Relaxed structures from a DFT study of cyclo[CH(SiI)CHCHCHCH] adsorbed on Si-terminated hexagonal MoSi2(10-11)

They can include metastable forms and reference structures, such as a clean host or a free molecule. Learned potentials proposed many of the starting structures, and made any amorphous part.

A slab (C5H5IMo18Si43), relaxed in rev-vdW-DF2 with the first 27 atoms held:
72
Lattice="10.3614 0 0 -1.1248 10.3002 0 0 0 22.5" pbc="T T F"
Si 4.466 0.665 6
Si 9.451 2.389 6.018
Si 7.545 4.098 6
Si 2.169 5.822 6.018
Si 0.262 7.532 6
Si 5.248 9.255 6.018
Si 1.502 1.751 6.596
Si 4.58 5.184 6.596
Si 7.659 8.617 6.596
Si 7.383 1.099 7.139
Mo 5.476 2.832 7.148
Si 0.1 4.532 7.139
Mo 8.555 6.265 7.148
Si 3.179 7.965 7.139
Mo 1.273 9.699 7.148
Mo 9.818 0.487 7.717
Mo 2.536 3.92 7.717
Mo 5.614 7.354 7.717
Si 3.408 1.566 8.296
Mo 8.417 3.292 8.287
Si 6.487 4.999 8.296
Mo 1.134 6.726 8.287
Si -0.796 8.433 8.296
Mo 4.213 10.159 8.287
Si 0.491 2.657 8.839
Si 3.57 6.09 8.839
Si 6.649 9.524 8.839
Si 7.54 7.255 9.35
Si 1.382 0.366 9.378
Si 6.366 2.112 9.412
Si 4.468 3.805 9.377
Si 9.452 5.503 9.405
Si 2.154 8.966 9.421
Si 8.761 1.473 10.066
Si 1.494 4.905 10.059
Si 4.555 8.335 10.066
Mo 2.337 2.555 10.49
Mo 5.45 5.986 10.506
Si 0.076 7.677 10.544
Si 4.252 0.833 10.566
Si 7.343 4.256 10.604
Mo 8.481 9.406 10.58
Mo 6.652 0.209 11.144
Mo 9.782 3.613 11.145
Mo 2.505 7.046 11.164
Mo 5.244 3.033 11.61
Mo 8.373 6.462 11.608
Mo 1.046 9.896 11.613
Si 0.336 1.291 11.842
Si 6.446 8.14 11.8
Si 3.351 4.684 11.851
Si 7.637 2.384 12.239
Si 0.426 5.8 12.211
Si 3.444 9.309 12.227
Si 8.626 0.168 12.749
Si 3.209 1.715 12.829
Si 4.514 6.961 12.793
Si -0.83 8.473 12.816
Si 1.46 3.461 12.869
Si 5.952 5.054 12.945
Si 7.94 6.027 13.98
C 8.807 8.742 14.625
C 7.778 9.912 14.582
H 9.269 0.519 15.096
C 8.039 7.525 15.229
C 6.544 9.357 15.216
H -0.694 9.003 15.261
H 5.633 9.946 15.341
I 8.731 4.062 15.393
C 6.692 8.072 15.578
H 8.561 7.109 16.108
H 5.919 7.465 16.053

A slab (C5H5IMo18Si43), relaxed in rev-vdW-DF2 with the first 27 atoms held:
72
Lattice="10.3614 0 0 -1.1248 10.3002 0 0 0 22.5" pbc="T T F"
Si 4.466 0.665 6
Si 9.451 2.389 6.018
Si 7.545 4.098 6
Si 2.169 5.822 6.018
Si 0.262 7.532 6
Si 5.248 9.255 6.018
Si 1.502 1.751 6.596
Si 4.58 5.184 6.596
Si 7.659 8.617 6.596
Si 7.383 1.099 7.139
Mo 5.476 2.832 7.148
Si 0.1 4.532 7.139
Mo 8.555 6.265 7.148
Si 3.179 7.965 7.139
Mo 1.273 9.699 7.148
Mo 9.818 0.487 7.717
Mo 2.536 3.92 7.717
Mo 5.614 7.354 7.717
Si 3.408 1.566 8.296
Mo 8.417 3.292 8.287
Si 6.487 4.999 8.296
Mo 1.134 6.726 8.287
Si -0.796 8.433 8.296
Mo 4.213 10.159 8.287
Si 0.491 2.657 8.839
Si 3.57 6.09 8.839
Si 6.649 9.524 8.839
Si 4.47 3.807 9.339
Si 1.384 0.37 9.359
Si 6.363 2.087 9.427
Si 9.443 5.545 9.41
Si 7.551 7.247 9.366
Si 2.16 8.947 9.418
Si 8.768 1.486 10.094
Si 1.497 4.915 10.059
Si 4.589 8.332 10.083
Si 4.232 0.778 10.541
Mo 2.355 2.551 10.485
Mo 5.47 5.966 10.517
Mo 8.472 9.431 10.492
Si 7.345 4.258 10.624
Si 0.065 7.698 10.566
Mo 9.823 3.669 11.123
Mo 2.526 7.049 11.175
Mo 6.674 0.234 11.306
Mo 5.197 2.992 11.556
Mo 8.376 6.503 11.572
Mo 1.026 9.909 11.573
Si 0.256 1.268 11.848
Si 3.345 4.697 11.84
Si 6.457 8.144 11.87
Si 0.398 5.866 12.218
Si 7.724 2.544 12.316
Si 3.387 9.207 12.303
Si 3.004 1.628 12.838
Si 1.499 3.493 12.838
Si 9.409 8.587 12.802
Si 8.794 0 12.885
Si 4.571 6.882 12.866
Si 5.816 4.884 12.969
Si 5.633 1.294 13.41
C 7.651 3.036 14.193
C 7.063 4.457 14.435
H 8.66 2.956 14.632
H 7.818 5.234 14.621
C 6.662 2.063 14.882
I 3.445 9.578 15.098
H 7.16 1.225 15.397
C 6.077 4.243 15.55
C 5.841 2.935 15.771
H 5.572 5.07 16.052
H 5.126 2.541 16.494

A slab (C5H5IMo18Si43), relaxed in rev-vdW-DF2 with the first 27 atoms held:
72
Lattice="10.3614 0 0 -1.1248 10.3002 0 0 0 22.5" pbc="T T F"
Si 4.466 0.665 6
Si 9.451 2.389 6.018
Si 7.545 4.098 6
Si 2.169 5.822 6.018
Si 0.262 7.532 6
Si 5.248 9.255 6.018
Si 1.502 1.751 6.596
Si 4.58 5.184 6.596
Si 7.659 8.617 6.596
Si 7.383 1.099 7.139
Mo 5.476 2.832 7.148
Si 0.1 4.532 7.139
Mo 8.555 6.265 7.148
Si 3.179 7.965 7.139
Mo 1.273 9.699 7.148
Mo 9.818 0.487 7.717
Mo 2.536 3.92 7.717
Mo 5.614 7.354 7.717
Si 3.408 1.566 8.296
Mo 8.417 3.292 8.287
Si 6.487 4.999 8.296
Mo 1.134 6.726 8.287
Si -0.796 8.433 8.296
Mo 4.213 10.159 8.287
Si 0.491 2.657 8.839
Si 3.57 6.09 8.839
Si 6.649 9.524 8.839
Si 1.386 0.363 9.371
Si 6.368 2.109 9.417
Si 4.466 3.805 9.374
Si 9.443 5.518 9.429
Si 7.534 7.246 9.36
Si 2.155 8.963 9.42
Si 8.771 1.468 10.065
Si 1.486 4.914 10.093
Si 4.555 8.338 10.069
Mo 2.344 2.556 10.48
Mo 5.422 5.983 10.478
Si 4.276 0.845 10.568
Si 7.354 4.255 10.578
Si 0.087 7.607 10.585
Mo 8.49 9.401 10.561
Mo 6.677 0.206 11.154
Mo 9.79 3.599 11.152
Mo 2.531 7.069 11.184
Mo 5.274 3.048 11.607
Mo 8.333 6.453 11.622
Mo 1.078 9.903 11.591
Si 0.339 1.277 11.841
Si 3.386 4.689 11.836
Si 6.433 8.125 11.803
Si 7.674 2.391 12.235
Si 3.475 9.305 12.216
Si 0.485 5.778 12.471
Si -0.803 8.538 12.705
Si 8.631 0.103 12.765
Si 3.25 1.723 12.81
Si 6.235 5.14 12.823
Si 4.583 6.881 12.831
Si 1.478 3.419 12.852
Si 8.962 6.057 13.98
C 9.127 8.851 14.567
C 7.862 9.763 14.579
H -0.362 9.328 15.034
H 9.132 0.385 15.173
C 6.805 8.882 15.168
C 8.739 7.518 15.254
H 5.769 9.207 15.283
I 8.785 3.98 15.439
C 7.285 7.689 15.565
H 6.69 6.907 16.039
H 9.348 7.281 16.142

A slab (C5H5IMo18Si43), relaxed in rev-vdW-DF2 with the first 27 atoms held:
72
Lattice="10.3614 0 0 -1.1248 10.3002 0 0 0 22.5" pbc="T T F"
Si 4.466 0.665 6
Si 9.451 2.389 6.018
Si 7.545 4.098 6
Si 2.169 5.822 6.018
Si 0.262 7.532 6
Si 5.248 9.255 6.018
Si 1.502 1.751 6.596
Si 4.58 5.184 6.596
Si 7.659 8.617 6.596
Si 7.383 1.099 7.139
Mo 5.476 2.832 7.148
Si 0.1 4.532 7.139
Mo 8.555 6.265 7.148
Si 3.179 7.965 7.139
Mo 1.273 9.699 7.148
Mo 9.818 0.487 7.717
Mo 2.536 3.92 7.717
Mo 5.614 7.354 7.717
Si 3.408 1.566 8.296
Mo 8.417 3.292 8.287
Si 6.487 4.999 8.296
Mo 1.134 6.726 8.287
Si -0.796 8.433 8.296
Mo 4.213 10.159 8.287
Si 0.491 2.657 8.839
Si 3.57 6.09 8.839
Si 6.649 9.524 8.839
Si 1.386 0.355 9.386
Si 6.37 2.104 9.416
Si 4.466 3.8 9.388
Si 9.451 5.527 9.423
Si 7.545 7.234 9.367
Si 2.166 8.97 9.448
Si 8.802 1.48 10.064
Si 1.503 4.885 10.059
Si 4.569 8.339 10.058
Mo 2.351 2.522 10.482
Si 7.371 4.25 10.528
Mo 8.531 9.419 10.48
Si 4.291 0.816 10.585
Mo 5.383 5.978 10.559
Si 0.035 7.671 10.556
Mo 6.768 0.213 11.11
Mo 9.8 3.612 11.184
Mo 2.446 7.051 11.183
Mo 5.267 3.032 11.627
Mo 8.326 6.481 11.595
Mo 1.117 9.878 11.684
Si 0.358 1.26 11.829
Si 6.415 8.138 11.824
Si 3.347 4.67 11.857
Si 7.689 2.42 12.218
Si 0.33 5.77 12.278
Si 3.679 9.549 12.457
Si 6.518 5.006 12.745
Si 4.407 7.006 12.741
Si 8.817 0.066 12.816
Si 3.182 1.74 12.825
Si 1.491 3.438 12.845
Si 9.236 8.547 12.831
Si 1.693 8.025 13.366
C 3.797 9.514 14.476
C 4.2 7.176 14.686
H 4.415 0.136 14.788
C 3.04 8.214 14.762
I 0.38 6.118 15.04
C 5.154 9.284 15.027
H 3.999 6.213 15.175
C 5.387 7.96 15.164
H 5.871 10.082 15.219
H 6.328 7.5 15.468
H 2.583 8.207 15.767

A slab (C5H5IMo18Si43), relaxed in rev-vdW-DF2 with the first 27 atoms held:
72
Lattice="10.3614 0 0 -1.1248 10.3002 0 0 0 22.5" pbc="T T F"
Si 4.466 0.665 6
Si 9.451 2.389 6.018
Si 7.545 4.098 6
Si 2.169 5.822 6.018
Si 0.262 7.532 6
Si 5.248 9.255 6.018
Si 1.502 1.751 6.596
Si 4.58 5.184 6.596
Si 7.659 8.617 6.596
Si 7.383 1.099 7.139
Mo 5.476 2.832 7.148
Si 0.1 4.532 7.139
Mo 8.555 6.265 7.148
Si 3.179 7.965 7.139
Mo 1.273 9.699 7.148
Mo 9.818 0.487 7.717
Mo 2.536 3.92 7.717
Mo 5.614 7.354 7.717
Si 3.408 1.566 8.296
Mo 8.417 3.292 8.287
Si 6.487 4.999 8.296
Mo 1.134 6.726 8.287
Si -0.796 8.433 8.296
Mo 4.213 10.159 8.287
Si 0.491 2.657 8.839
Si 3.57 6.09 8.839
Si 6.649 9.524 8.839
Si 1.389 0.345 9.353
Si 6.373 2.144 9.399
Si 4.465 3.816 9.368
Si 9.435 5.532 9.442
Si 7.542 7.225 9.402
Si 2.159 8.946 9.435
Si 8.769 1.458 10.055
Si 1.512 4.908 10.067
Si 4.579 8.328 10.063
Si 4.289 0.858 10.526
Mo 2.35 2.538 10.473
Mo 5.407 5.982 10.467
Mo 8.52 9.395 10.55
Si 7.381 4.271 10.609
Si 0.023 7.645 10.732
Mo 6.705 0.235 11.069
Mo 9.818 3.578 11.186
Mo 2.519 7.103 11.259
Mo 5.269 3.039 11.587
Si 0.344 1.294 11.693
Mo 8.279 6.399 11.701
Mo 1.138 9.955 11.651
Si 3.374 4.699 11.863
Si 6.45 8.163 11.874
Si 7.684 2.386 12.227
Si 3.628 9.425 12.21
Si 0.441 5.694 12.326
Si 3.306 1.747 12.82
Si 1.551 3.376 12.829
Si 6.147 5.1 12.774
Si 4.631 6.934 12.839
Si 8.391 0.058 12.934
Si -0.927 9.384 12.939
Si 1.682 8.221 13.393
C 8.989 5.889 14.118
H 8.489 4.931 14.25
C 0.123 6.025 14.198
C 8.374 7.128 14.221
H 7.317 7.267 14.438
C 9.385 8.205 14.473
C 0.38 7.479 14.613
H 0.627 5.285 14.836
I 3.471 9.146 15.178
H 9.134 8.832 15.342
H 0.772 7.555 15.639
